Relaxed point defects in LaMoN3 (C2/c)

Each is one defect in a periodic cell, named by the atoms that it adds and removes. Nearby atoms may have rearranged, and its site needn't be the most stable one. Unless it was free, the lattice is the bulk crystal's, which may come from another functional.

One Mo vacancy (La12Mo11N36, charge -5, atomic moments summing to 0.8 μB), loosely relaxed in r2SCAN:
59
Lattice="0 -10.099 0 -8.8716 0 -6.0096 7.3223 -5.0495 -5.982" pbc="T T T"
N -0.575 -6.251 -11.077
La -1.473 -8.61 -10.58
La -1.912 -14.16 -10.531
N -3.498 -6.049 -9.976
N -3.67 -12.544 -9.894
N -4.145 -9.926 -8.989
N 1.252 -4.894 -8.93
N -1.001 -10.376 -8.559
N -1.374 -7.621 -8.251
N 3.983 -12.681 -8.008
N 3.821 -8.966 -7.993
N -1.569 -3.977 -8.039
La 2.101 -10.986 -7.693
Mo -5.253 -9.24 -7.552
La -3.041 -6.01 -7.589
Mo -6.145 -4.041 -7.553
La -2.907 -11.918 -7.506
La 2.387 -6.937 -7.469
Mo 0.147 -4.205 -7.492
Mo 4.61 -14.207 -7.43
Mo -0.855 -9.088 -7.342
N -4.705 -7.666 -6.952
N -4.388 -3.922 -6.961
N 0.946 -8.87 -6.857
N 0.719 -12.778 -6.824
N -7.281 -4.621 -6.262
N -5.116 -10.362 -6.014
N 5.813 -10.393 -5.957
N 0.369 -5.32 -5.956
N 3.463 -4.771 -5.99
N -1.958 -9.701 -5.828
N -7.626 -7.874 -5.245
N -2.419 -6.254 -5.178
N 2.892 -11.206 -5.131
N 3.066 -7.464 -5.128
N -2.365 -2.352 -5.139
Mo 4.606 -11.021 -4.546
La 1.454 -9.164 -4.525
La -4.103 -8.07 -4.47
Mo -0.762 -5.973 -4.497
Mo 3.662 -5.91 -4.48
La -4.006 -4.248 -4.53
La 1.46 -3.142 -4.517
Mo -6.198 -0.926 -4.534
Mo -1.784 -10.945 -4.421
N -0.026 -11.171 -3.918
N -5.045 -6.157 -3.901
N -5.627 -2.469 -3.902
N -0.128 -7.452 -3.768
N -0.759 -4.73 -3.054
N 2.536 -5.242 -3.044
N -2.879 -10.374 -2.925
N 2.142 -2.483 -2.268
N 1.914 -9.052 -2.121
Mo -1.777 -4.168 -1.493
La 0.455 -0.958 -1.494
La 0.682 -6.872 -1.319
N -0.975 -8.946 -0.943
N -1.126 -2.668 -0.838

One interstitial N atom (La12Mo12N37, charge +1), loosely relaxed in r2SCAN:
61
Lattice="0 -10.099 0 -8.8716 0 -6.0096 7.3223 -5.0495 -5.982" pbc="T T T"
N -0.411 -12.543 -11.105
N -0.627 -6.204 -11.013
La -2.071 -14.201 -10.452
Mo 0.189 -11.018 -10.455
La -1.994 -8.251 -10.335
N -3.475 -6.182 -9.904
N -3.702 -12.561 -9.792
N -4.128 -9.858 -9.008
N -0.878 -10.326 -8.946
N 1.217 -4.819 -8.944
N 4.038 -12.698 -8.08
N -1.382 -7.683 -8.073
N 3.763 -9.14 -7.986
N -1.622 -3.953 -8.031
La 2.24 -11.151 -7.476
Mo -5.202 -9.178 -7.526
La -3.046 -5.976 -7.478
Mo 0.092 -4.18 -7.478
Mo 4.65 -14.226 -7.435
La -2.981 -11.976 -7.441
Mo -0.773 -9.212 -7.404
La 2.266 -6.853 -7.439
Mo -6.18 -4.146 -7.449
N 0.955 -8.981 -6.89
N -4.46 -3.905 -6.884
N 0.645 -12.754 -6.779
N -4.598 -7.689 -6.827
N 5.971 -7.592 -6.687
N -5.201 -10.353 -6.023
N -1.924 -9.922 -5.998
N 0.269 -5.35 -5.991
N -7.285 -4.815 -5.987
N 3.542 -4.778 -5.961
N 5.744 -10.407 -5.923
N 3.091 -7.438 -5.165
N 2.874 -11.282 -5.058
N -2.58 -6.222 -5.067
N -2.257 -2.458 -5.021
Mo 4.589 -11.055 -4.483
La 1.535 -9.161 -4.502
La -3.944 -8.258 -4.483
Mo -0.851 -6.072 -4.526
Mo 3.681 -5.932 -4.454
La -3.984 -4.119 -4.492
Mo -6.228 -0.91 -4.492
Mo -1.678 -10.989 -4.423
La 1.358 -3.186 -4.437
N 0.064 -11.107 -3.938
N -0.263 -7.615 -3.928
N -5.409 -6.19 -3.934
N -5.604 -2.424 -3.824
N -2.822 -10.31 -2.975
N 2.571 -5.282 -2.968
N -0.744 -5.063 -2.915
N 1.959 -8.899 -2.087
N 2.041 -2.638 -2.093
N -1.019 -2.571 -1.889
La 0.666 -10.861 -1.452
La 0.464 -6.924 -1.505
Mo -1.905 -4.359 -1.526
N -0.94 -8.973 -0.902

One interstitial N atom (La12Mo12N37, charge +3), loosely relaxed in r2SCAN:
61
Lattice="0 -10.099 0 -8.8716 0 -6.0096 7.3223 -5.0495 -5.982" pbc="T T T"
N -0.41 -12.649 -11.031
N -0.641 -6.105 -10.986
La -1.925 -8.265 -10.551
Mo 0.25 -11.107 -10.48
La -2.178 -14.138 -10.44
N -3.466 -6.208 -9.957
N -3.879 -12.438 -9.876
N -0.824 -10.353 -9.061
N -4.34 -9.761 -9.015
N 1.33 -4.908 -8.912
N 3.868 -8.931 -8.19
N -1.309 -7.759 -8.152
Mo -5.376 -8.931 -7.581
La 2.465 -6.993 -7.587
La -2.961 -6.104 -7.579
N -1.518 -3.759 -7.604
Mo 4.702 -14.357 -7.494
La -4.135 -11.917 -7.509
La 2.525 -11.036 -7.541
Mo -0.715 -9.287 -7.514
Mo -6.21 -4.337 -7.484
Mo 0.395 -4.248 -7.387
N 1.007 -9.044 -7.011
N -4.691 -7.469 -6.851
N -4.5 -4.19 -6.944
N 1.059 -12.864 -6.81
N -2.071 -2.933 -6.756
N -5.282 -10.144 -6.113
N 3.582 -4.863 -6.05
N 5.649 -10.275 -6.034
N -7.35 -4.961 -6.042
N -1.753 -9.915 -5.872
N 0.54 -5.375 -5.943
N -1.716 -2.81 -5.508
N 3.127 -7.542 -5.213
N -2.446 -6.137 -5.16
N 2.813 -11.099 -5.119
Mo 4.515 -10.869 -4.57
La -3.773 -8.252 -4.561
La -3.935 -4.264 -4.555
Mo -6.217 -0.82 -4.567
Mo -1.605 -11.117 -4.51
La 1.387 -9.076 -4.54
Mo 3.691 -6.019 -4.524
Mo -0.746 -5.923 -4.53
La 1.659 -3.167 -4.45
N -5.472 -2.368 -4.178
N -5.316 -6.23 -3.967
N 0.064 -11.183 -3.908
N -0.309 -7.469 -3.849
N -2.711 -10.453 -3.116
N 2.539 -5.3 -3.101
N -0.649 -4.801 -2.996
N -3.179 -7.768 -2.153
N 1.78 -8.772 -2.11
N 2.296 -2.654 -1.999
Mo -1.742 -4.076 -1.579
La 0.579 -0.885 -1.45
La 0.248 -6.915 -1.434
N -1.107 -2.562 -0.934
N -0.945 -9.058 -0.848

One interstitial N atom (La12Mo12N37, charge -1), loosely relaxed in r2SCAN:
61
Lattice="0 -10.099 0 -8.8716 0 -6.0096 7.3223 -5.0495 -5.982" pbc="T T T"
N -0.614 -6.188 -11.09
La -1.913 -14.076 -10.511
La -2.06 -8.261 -10.529
N -3.811 -12.623 -9.953
N -3.376 -6.09 -10.009
N -1.147 -10.97 -9.504
N -4.153 -9.922 -9.046
N 1.232 -4.827 -9.021
N -0.852 -10.476 -8.284
N -1.402 -7.649 -8.18
N 3.966 -12.66 -8.11
N 3.807 -8.973 -8.085
N -1.566 -3.919 -8.075
La 2.163 -10.924 -7.578
Mo -5.238 -9.215 -7.56
La -3.035 -5.94 -7.561
La -2.974 -11.905 -7.536
La 2.41 -6.883 -7.494
Mo 0.163 -4.163 -7.538
Mo -6.155 -4.124 -7.549
Mo 4.599 -14.169 -7.443
Mo -0.817 -9.013 -7.208
N -4.444 -3.893 -6.952
N 0.791 -12.76 -6.876
N -4.588 -7.696 -6.949
N 0.99 -8.799 -6.796
N -7.312 -4.886 -6.213
N 5.699 -10.375 -6.034
N -5.101 -10.348 -6.028
N 0.336 -5.29 -6.014
N 3.471 -4.769 -6.022
N -1.974 -9.59 -5.705
N -7.422 -7.705 -5.485
N 2.845 -11.191 -5.164
N -2.326 -2.33 -5.179
N 3.196 -7.458 -5.137
N -2.523 -6.155 -5.146
Mo -7.032 -6.137 -4.768
Mo 4.566 -11.058 -4.582
Mo -0.807 -5.936 -4.581
Mo -6.213 -0.925 -4.565
La 1.535 -9.131 -4.484
La -3.95 -8.228 -4.53
Mo 3.755 -5.906 -4.516
La -3.905 -4.062 -4.544
La 1.507 -3.166 -4.547
Mo -1.743 -10.932 -4.408
N -5.364 -6.12 -4.029
N 0.009 -11.152 -3.935
N -0.196 -7.456 -3.925
N -5.615 -2.449 -3.902
N 2.633 -5.247 -3.075
N -0.708 -4.818 -3.04
N -2.855 -10.336 -2.925
N 2.068 -2.597 -2.175
N 1.916 -8.988 -2.101
La 0.405 -6.899 -1.615
Mo -1.796 -4.167 -1.55
La 0.436 -0.919 -1.505
N -0.986 -8.918 -0.927
N -1.168 -2.653 -0.873

One interstitial N atom (La12Mo12N37, charge -3), loosely relaxed in r2SCAN:
61
Lattice="0 -10.099 0 -8.8716 0 -6.0096 7.3223 -5.0495 -5.982" pbc="T T T"
N -0.659 -6.106 -11.078
La -2.097 -8.247 -10.619
La -2.002 -13.925 -10.498
Mo 0.05 -11.241 -10.502
N -1.951 -11.42 -10.429
N -3.365 -6.064 -9.969
N -4.069 -10.054 -8.9
N 1.316 -4.832 -8.922
N -0.415 -10.535 -8.495
N -1.422 -7.774 -8.329
N 3.733 -8.864 -8.159
N 3.91 -12.64 -8.084
N -1.502 -3.863 -8.065
La 2.161 -10.84 -7.561
Mo 4.598 -14.146 -7.489
La -2.789 -11.894 -7.484
Mo -5.196 -9.239 -7.522
La 2.434 -6.854 -7.504
La -2.85 -6.005 -7.541
Mo -6.147 -4.211 -7.481
Mo 0.218 -4.154 -7.472
Mo -0.704 -9.137 -7.394
N -4.505 -7.705 -6.963
N -4.417 -3.951 -6.962
N 0.987 -8.73 -6.77
N 0.905 -12.802 -6.743
N 5.557 -10.239 -6.23
N 0.227 -5.448 -6.107
N -7.266 -5.039 -6.122
N 3.501 -4.802 -6.054
N -1.892 -9.835 -6.01
N -5.123 -10.305 -5.949
N 3.03 -10.955 -5.155
N 3.245 -7.456 -5.114
N -2.557 -6.165 -5.082
N -2.319 -2.35 -5.107
N -7.064 -7.87 -5.03
La -4.021 -4.087 -4.557
Mo 4.757 -11.156 -4.483
Mo -1.694 -10.914 -4.47
La -4.346 -8.069 -4.49
Mo -0.827 -5.947 -4.546
Mo 3.782 -5.897 -4.496
La 1.978 -2.997 -4.495
Mo -6.265 -0.867 -4.522
La 1.561 -9.056 -4.44
N 4.61 -12.85 -3.957
N 0.057 -11.096 -3.964
N -5.436 -5.97 -3.926
N -5.679 -2.412 -3.923
N -0.211 -7.448 -3.834
N 2.636 -5.242 -3.072
N -2.785 -10.268 -2.986
N -0.714 -4.813 -3.036
N 1.958 -8.966 -2.05
N 2.028 -2.667 -2.027
Mo -1.846 -4.034 -1.639
La 0.23 -6.768 -1.499
La 0.418 -0.873 -1.511
N -0.993 -8.853 -0.917
N -1.207 -2.518 -0.904

One interstitial N atom (La12Mo12N37, charge +2, atomic moments summing to 0.8 μB), loosely relaxed in r2SCAN:
61
Lattice="0 -10.099 0 -8.8716 0 -6.0096 7.3223 -5.0495 -5.982" pbc="T T T"
N -0.398 -12.635 -11.033
N -0.648 -6.123 -10.983
Mo 0.259 -11.086 -10.49
La -1.935 -8.267 -10.55
La -2.136 -14.141 -10.426
N -3.47 -6.187 -9.95
N -3.862 -12.463 -9.892
N -0.802 -10.34 -9.064
N -4.347 -9.77 -9.035
N 1.311 -4.903 -8.924
N 3.872 -8.939 -8.18
N -1.308 -7.743 -8.157
La 2.51 -11.033 -7.563
Mo -5.37 -8.955 -7.584
La 2.484 -6.968 -7.578
La -2.964 -6.102 -7.565
N -1.51 -3.828 -7.557
Mo 4.703 -14.355 -7.503
La -4.149 -11.947 -7.525
Mo -0.704 -9.27 -7.516
Mo -6.248 -4.356 -7.492
Mo 0.369 -4.228 -7.393
N 1.017 -9.018 -7.013
N -4.551 -4.232 -6.937
N 1.039 -12.847 -6.813
N -4.681 -7.501 -6.846
N -2.123 -2.912 -6.776
N -5.288 -10.171 -6.114
N -7.401 -4.953 -6.053
N 3.575 -4.887 -6.07
N 5.658 -10.292 -6.036
N -1.704 -9.853 -5.857
N 0.548 -5.365 -5.915
N -1.791 -2.678 -5.488
N 3.137 -7.546 -5.204
N -2.434 -6.147 -5.156
N 2.824 -11.118 -5.141
Mo 4.521 -10.895 -4.578
La -3.757 -8.238 -4.558
La -3.857 -4.21 -4.569
Mo -6.224 -0.836 -4.556
Mo -1.569 -11.101 -4.532
La 1.39 -9.091 -4.544
Mo 3.687 -6.015 -4.531
Mo -0.728 -5.934 -4.532
La 1.613 -3.168 -4.458
N -5.475 -2.381 -4.159
N -5.302 -6.193 -3.994
N 0.101 -11.202 -3.883
N -0.282 -7.474 -3.839
N -2.71 -10.453 -3.085
N 2.513 -5.317 -3.109
N -0.646 -4.794 -3.003
N -3.181 -7.76 -2.168
N 1.785 -8.781 -2.104
N 2.291 -2.662 -2.006
Mo -1.739 -4.086 -1.577
La 0.238 -6.934 -1.427
La 0.574 -0.889 -1.446
N -1.107 -2.576 -0.92
N -0.943 -9.065 -0.832

One interstitial N atom (La12Mo12N37, charge +4, atomic moments summing to 0.7 μB), loosely relaxed in r2SCAN:
61
Lattice="0 -10.099 0 -8.8716 0 -6.0096 7.3223 -5.0495 -5.982" pbc="T T T"
N -0.442 -12.664 -11.023
N -0.636 -6.093 -10.983
La -1.907 -8.268 -10.565
La -2.216 -14.158 -10.464
Mo 0.226 -11.133 -10.46
N -3.452 -6.242 -9.953
N -3.928 -12.445 -9.892
N -0.844 -10.372 -9.041
N -4.336 -9.765 -9.013
N 1.382 -4.864 -8.927
N 3.867 -8.92 -8.211
N -1.3 -7.76 -8.164
N 4.158 -12.79 -8.093
Mo -5.379 -8.939 -7.581
La 2.469 -7.005 -7.59
La -2.975 -6.148 -7.572
N -1.534 -3.737 -7.642
Mo 4.697 -14.336 -7.464
La -4.131 -11.926 -7.533
La 2.525 -11.008 -7.53
Mo -0.724 -9.287 -7.51
Mo -6.192 -4.352 -7.478
Mo 0.437 -4.234 -7.418
N 0.998 -9.042 -7.009
N -4.476 -4.176 -6.954
N 1.073 -12.854 -6.803
N -4.705 -7.482 -6.824
N -1.999 -3.004 -6.723
N -5.293 -10.179 -6.138
N 5.657 -10.256 -6.04
N 0.509 -5.373 -5.995
N -7.314 -4.971 -6.022
N 3.592 -4.839 -5.998
N -1.785 -9.902 -5.867
N -1.822 -2.811 -5.494
N 3.138 -7.558 -5.232
N -2.45 -6.107 -5.156
N 2.818 -11.058 -5.12
Mo 4.521 -10.848 -4.58
La -4.023 -4.313 -4.551
Mo -6.213 -0.811 -4.571
Mo -1.634 -11.073 -4.482
La 1.387 -9.05 -4.539
La -3.79 -8.246 -4.533
Mo 3.708 -6.049 -4.513
Mo -0.745 -5.911 -4.531
La 1.839 -3.172 -4.472
N -5.481 -2.358 -4.169
N 0.034 -11.191 -3.944
N -0.321 -7.46 -3.851
N -5.344 -6.273 -3.941
N -2.722 -10.402 -3.103
N 2.569 -5.328 -3.087
N -0.643 -4.792 -3.006
N 1.78 -8.775 -2.111
N 2.316 -2.671 -2.011
Mo -1.745 -4.062 -1.596
La 0.599 -0.893 -1.451
La 0.241 -6.915 -1.435
N -1.108 -2.548 -0.957
N -0.937 -9.062 -0.853

One interstitial N atom (La12Mo12N37, charge -2, atomic moments summing to 0.7 μB), loosely relaxed in r2SCAN:
61
Lattice="0 -10.099 0 -8.8716 0 -6.0096 7.3223 -5.0495 -5.982" pbc="T T T"
N -0.628 -6.141 -11.084
Mo 0.131 -11.18 -10.557
La -2.041 -8.302 -10.557
La -1.974 -13.949 -10.489
N -3.368 -6.071 -9.994
N -1.743 -11.334 -9.893
N -4.192 -9.96 -8.997
N 1.274 -4.798 -8.969
N -0.332 -10.446 -8.511
N -1.43 -7.721 -8.276
N 3.92 -12.644 -8.086
N 3.779 -8.953 -8.115
N -1.535 -3.908 -8.047
La -2.849 -11.871 -7.556
La 2.109 -10.882 -7.605
La -2.945 -5.976 -7.567
Mo 4.605 -14.14 -7.466
Mo -5.25 -9.211 -7.537
La 2.466 -6.851 -7.5
Mo 0.192 -4.162 -7.483
Mo -6.167 -4.148 -7.471
Mo -0.696 -9.084 -7.363
N -4.565 -7.684 -6.975
N -4.446 -3.897 -6.951
N 0.841 -12.782 -6.783
N 0.998 -8.695 -6.773
N 5.639 -10.384 -6.089
N -7.32 -4.904 -6.055
N -5.111 -10.289 -5.974
N -1.886 -9.788 -5.971
N 0.327 -5.374 -6.034
N 3.495 -4.794 -6.038
N -7.309 -7.722 -5.356
N 2.868 -11.038 -5.173
N 3.219 -7.453 -5.109
N -2.52 -6.167 -5.121
N -2.322 -2.359 -5.134
Mo 4.568 -11.079 -4.558
Mo -0.802 -5.943 -4.552
La -3.97 -4.094 -4.557
Mo -1.705 -10.937 -4.472
La 1.526 -9.089 -4.464
La -4.096 -8.148 -4.524
Mo 3.772 -5.902 -4.489
La 1.803 -3.085 -4.523
Mo -6.237 -0.877 -4.538
N 4.714 -12.761 -3.998
N -5.37 -6.109 -3.995
N 0.032 -11.145 -3.945
N -0.208 -7.462 -3.871
N -5.615 -2.403 -3.904
N -2.793 -10.261 -2.981
N 2.648 -5.241 -3.024
N -0.705 -4.839 -3.01
N 1.895 -8.971 -2.072
N 2.045 -2.623 -2.081
La 0.439 -6.877 -1.562
Mo -1.826 -4.163 -1.57
La 0.38 -0.899 -1.498
N -0.985 -8.853 -0.911
N -1.192 -2.646 -0.88

One interstitial La atom (La13Mo12N36, charge +3), loosely relaxed in r2SCAN:
61
Lattice="0 -10.099 0 -8.8716 0 -6.0096 7.3223 -5.0495 -5.982" pbc="T T T"
N -0.448 -5.873 -11.094
La -0.523 -8.242 -10.83
La -2.053 -14.118 -10.515
Mo 0.417 -11.307 -10.515
La -3.597 -8.221 -10.216
N -3.669 -5.86 -9.937
N -3.955 -12.81 -9.822
N -0.625 -10.495 -9.089
N -4.439 -10.155 -9.003
N 1.414 -4.75 -8.877
N -1.475 -7.862 -8.493
N -1.522 -3.877 -8.139
N 3.84 -8.909 -8.005
Mo -0.756 -9.271 -7.624
Mo -5.374 -9.244 -7.56
N -6.853 -2.631 -7.555
Mo 4.581 -14.179 -7.514
La -3.066 -12.036 -7.493
La 2.368 -11.065 -7.526
N -4.583 -7.682 -7.466
La 2.384 -6.866 -7.514
La -2.789 -5.92 -7.531
Mo -6.063 -4.194 -7.499
Mo 0.178 -4.087 -7.52
N 0.912 -8.891 -7.015
N -4.318 -4 -6.942
N 0.686 -12.656 -6.832
N 6.221 -7.863 -6.543
N 3.347 -4.74 -6.154
N -1.816 -9.908 -6.119
N -7.008 -5.126 -6.08
N 0.207 -5.26 -6.009
N 5.423 -10.513 -5.945
N -4.914 -10.097 -5.911
N -7.48 -7.768 -5.228
N 2.638 -11.38 -5.081
N -2.526 -6.129 -5.148
N -2.265 -2.461 -5.137
N 3.113 -7.368 -4.99
La 1.358 -9.164 -4.557
La -3.713 -8.204 -4.599
Mo 4.35 -11.306 -4.529
Mo -1.725 -10.991 -4.536
Mo -0.833 -5.951 -4.516
Mo 3.514 -5.665 -4.52
La -3.893 -4.115 -4.484
La 1.144 -3.144 -4.464
Mo -6.079 -0.624 -4.529
N -5.679 -2.331 -4.069
N -5.192 -6.337 -3.986
N -0.03 -11.166 -3.902
N -0.289 -7.517 -3.913
N 2.345 -5.027 -3.149
N -2.763 -10.31 -3.04
N -0.762 -4.854 -2.944
N -3.25 -7.602 -2.218
N 1.754 -9.046 -2.101
La 0.483 -6.988 -1.547
La 0.216 -0.869 -1.517
Mo -1.807 -4.231 -1.426
N -1.043 -8.922 -0.905

One interstitial Mo atom (La12Mo13N36, charge +6), loosely relaxed in r2SCAN:
61
Lattice="0 -10.099 0 -8.8716 0 -6.0096 7.3223 -5.0495 -5.982" pbc="T T T"
N -0.63 -6.226 -11.04
N -0.316 -12.488 -10.915
Mo -1.402 -11.057 -10.645
La -2.238 -7.96 -10.428
La -1.93 -4.245 -10.381
N -3.03 -12.113 -10.013
N -3.553 -6.038 -9.815
N -1.103 -10.186 -9.065
N 0.996 -4.728 -9.053
N -4.276 -9.704 -8.972
N 3.874 -8.952 -7.997
N -1.343 -7.553 -7.968
N -1.752 -3.849 -7.938
Mo -6.58 -4.42 -7.552
La -2.848 -11.747 -7.466
La 2.472 -11.094 -7.533
Mo -5.362 -9.138 -7.481
La 2.234 -6.805 -7.455
Mo 0.043 -4.024 -7.531
Mo 4.702 -14.355 -7.358
Mo -0.741 -9.112 -7.443
La -3.081 -5.902 -7.441
N 1 -8.983 -6.992
N 0.68 -12.582 -6.942
N -5.081 -4.813 -6.477
N -4.809 -7.633 -6.416
N -5.326 -10.506 -6.284
N -7.729 -5.131 -6.109
N 0.399 -5.162 -6.032
N 3.454 -4.801 -5.967
N -1.764 -9.827 -5.941
N 5.794 -10.102 -5.776
Mo -5.951 -6.419 -5.523
N -2.245 -2.386 -5.193
N 2.963 -11.245 -5.079
N 3.173 -7.531 -5.139
N -2.451 -5.841 -5.114
La 1.402 -9.12 -4.562
Mo -0.748 -5.772 -4.608
La 1.473 -3.173 -4.583
Mo 4.582 -10.797 -4.492
Mo 3.609 -5.966 -4.476
Mo -6.239 -0.854 -4.549
Mo -1.61 -11.025 -4.422
La -3.14 -8.096 -4.423
La -3.892 -3.888 -4.401
N -0.46 -7.469 -4.058
N -5.122 -6.194 -4.031
N 0.117 -11.213 -3.917
N -5.597 -2.311 -3.827
N 2.348 -5.42 -3.097
N -2.738 -10.302 -3
N -0.628 -4.738 -2.997
N 1.853 -8.88 -2.059
N 2.231 -2.78 -2.134
N -2.872 -7.632 -1.987
La -0.104 -7.158 -1.712
Mo -1.724 -4.035 -1.535
La 0.666 -1.016 -1.49
N -1.191 -2.49 -0.929
N -0.915 -9.235 -0.802

One interstitial Mo atom (La12Mo13N36, charge +5, atomic moments summing to 0.9 μB), loosely relaxed in r2SCAN:
61
Lattice="0 -10.099 0 -8.8716 0 -6.0096 7.3223 -5.0495 -5.982" pbc="T T T"
N -0.311 -12.444 -10.984
N -0.615 -6.23 -11.041
Mo -1.487 -11.012 -10.624
La -1.861 -14.291 -10.384
La -2.243 -7.94 -10.419
N -3.107 -12.15 -9.978
N -3.53 -6.001 -9.836
N 1.004 -4.733 -9.053
N -1.132 -10.179 -9.03
N -4.292 -9.704 -8.957
N 3.874 -8.962 -7.981
N -1.353 -7.543 -7.963
N -1.735 -3.844 -7.927
Mo -6.563 -4.437 -7.553
La -2.879 -11.747 -7.451
La 2.447 -11.097 -7.537
Mo -5.358 -9.146 -7.467
La 2.252 -6.812 -7.451
La -3.085 -5.884 -7.459
Mo 0.055 -4.032 -7.52
Mo 4.711 -14.329 -7.358
Mo -0.754 -9.103 -7.434
N 0.993 -8.979 -6.98
N 0.683 -12.592 -6.926
N -5.065 -4.798 -6.475
N -4.784 -7.634 -6.446
N -5.296 -10.516 -6.262
N -7.722 -5.247 -6.244
N 0.412 -5.172 -6.026
N 3.449 -4.79 -5.988
N -1.791 -9.832 -5.946
N 5.802 -10.083 -5.748
Mo -5.959 -6.442 -5.542
N -2.267 -2.386 -5.176
N 2.945 -11.242 -5.085
N 3.193 -7.524 -5.144
N -2.442 -5.852 -5.129
La 1.428 -9.126 -4.557
Mo -0.742 -5.783 -4.607
La 1.489 -3.173 -4.57
Mo 4.57 -10.805 -4.474
Mo 3.629 -5.948 -4.492
Mo -6.225 -0.867 -4.543
Mo -1.62 -11.019 -4.423
La -3.148 -8.087 -4.42
La -3.891 -3.924 -4.388
N -0.451 -7.478 -4.064
N -5.133 -6.215 -4.025
N 0.107 -11.208 -3.922
N -5.588 -2.327 -3.816
N 2.365 -5.408 -3.135
N -2.733 -10.287 -2.996
N -0.647 -4.743 -3.003
N 1.855 -8.897 -2.053
N 2.187 -2.784 -2.127
N -2.882 -7.611 -1.986
La -0.031 -7.154 -1.701
Mo -1.722 -4.043 -1.524
La 0.654 -1.021 -1.493
N -1.2 -2.49 -0.929
N -0.909 -9.22 -0.795

N in place of one La atom (La11Mo12N37, charge +2), loosely relaxed in r2SCAN:
60
Lattice="0 -10.099 0 -8.8716 0 -6.0096 7.3223 -5.0495 -5.982" pbc="T T T"
N -2.25 -6.89 -11.172
N -0.362 -12.522 -11.1
N -1.001 -6.363 -11.012
La -2.016 -14.019 -10.472
Mo 0.238 -10.974 -10.461
N -3.166 -6.399 -10.298
N -3.784 -12.563 -9.912
N -0.81 -10.397 -8.955
N 1.08 -4.947 -8.996
N -4.22 -10.017 -8.87
N 4.093 -12.764 -8.092
N -0.988 -7.522 -7.963
N -1.61 -3.906 -8.048
N 3.982 -8.814 -7.917
La -2.891 -6.146 -7.559
Mo 4.668 -14.314 -7.492
La -2.994 -11.958 -7.482
La 2.466 -11.031 -7.502
Mo -5.307 -9.232 -7.5
Mo -0.685 -9.184 -7.5
Mo -6.027 -4.252 -7.511
Mo 0.108 -4.119 -7.487
La 2.071 -6.927 -7.445
N 0.804 -12.713 -6.912
N 1.05 -9.096 -6.91
N -4.546 -7.773 -6.851
N -4.339 -3.98 -6.898
N 6.368 -7.561 -6.248
N 5.582 -10.445 -6.126
N -7.143 -4.968 -6.143
N 3.495 -4.929 -6.053
N -5.495 -10.42 -5.986
N -1.797 -9.841 -5.981
N 0.308 -5.189 -5.91
N 2.987 -7.511 -5.173
N -2.358 -2.401 -5.15
N -2.511 -6.162 -5.093
N 2.845 -11.18 -5.036
Mo 3.752 -6.068 -4.617
Mo -1.702 -11.006 -4.482
Mo 4.554 -10.988 -4.479
La 1.311 -9.195 -4.508
La -3.973 -8.231 -4.475
Mo -0.818 -5.873 -4.476
La -3.879 -4.137 -4.509
La 1.579 -3.199 -4.519
Mo -6.438 -1.031 -4.484
N 0.01 -11.295 -3.872
N -0.186 -7.387 -3.858
N -5.342 -6.145 -3.927
N -5.643 -2.446 -3.906
N -2.848 -10.307 -3.072
N 2.899 -5.392 -3.069
N -0.725 -4.764 -2.866
N 1.89 -8.902 -2.116
N 2.15 -2.744 -2.15
La 0.667 -0.937 -1.558
La 0.429 -6.89 -1.475
Mo -1.701 -4.058 -1.35
N -0.929 -9.101 -0.922

N in place of one La atom (La11Mo12N37, charge +4), loosely relaxed in r2SCAN:
60
Lattice="0 -10.099 0 -8.8716 0 -6.0096 7.3223 -5.0495 -5.982" pbc="T T T"
N -2.252 -6.89 -11.153
N -0.342 -12.517 -11.12
N -1.007 -6.35 -10.983
La -2.028 -14.019 -10.486
Mo 0.204 -10.967 -10.468
N -3.176 -6.392 -10.292
N -3.798 -12.556 -9.926
N 1.122 -4.933 -9.004
N -0.933 -10.433 -8.936
N -4.185 -10.014 -8.851
N 4.099 -12.799 -8.123
N -1.596 -3.907 -8.076
N -1.029 -7.587 -7.989
N 4.004 -8.794 -7.932
Mo 4.679 -14.338 -7.487
La -3.001 -11.975 -7.483
La 2.567 -11.024 -7.463
Mo -5.304 -9.23 -7.504
Mo -0.689 -9.231 -7.463
La 2.177 -6.894 -7.482
La -2.903 -6.111 -7.542
Mo -6.017 -4.255 -7.517
Mo 0.121 -4.1 -7.514
N 1.06 -9.109 -6.965
N 0.822 -12.68 -6.946
N -4.325 -4.013 -6.909
N -4.547 -7.767 -6.835
N 5.55 -10.461 -6.158
N 6.39 -7.574 -6.223
N -7.145 -4.931 -6.117
N -5.506 -10.411 -5.994
N 3.522 -4.928 -6.035
N -1.761 -9.84 -5.934
N 0.281 -5.176 -5.946
N 2.99 -7.507 -5.179
N -2.336 -2.421 -5.152
N -2.533 -6.15 -5.078
N 2.844 -11.16 -5.02
Mo 3.745 -6.075 -4.595
Mo 4.561 -10.974 -4.478
La 1.293 -9.182 -4.514
La -4.03 -8.266 -4.456
Mo -0.83 -5.848 -4.488
La -3.903 -4.123 -4.503
La 1.539 -3.187 -4.528
Mo -6.442 -1.022 -4.483
Mo -1.703 -11.035 -4.45
N 0.012 -11.305 -3.851
N -0.2 -7.367 -3.882
N -5.405 -6.121 -3.893
N -5.654 -2.442 -3.909
N -2.87 -10.376 -3.029
N 2.858 -5.409 -3.045
N -0.706 -4.748 -2.871
N 1.903 -8.896 -2.134
N 2.205 -2.728 -2.148
La 0.42 -6.888 -1.512
La 0.683 -0.936 -1.54
Mo -1.686 -4.045 -1.355
N -0.909 -9.11 -0.953
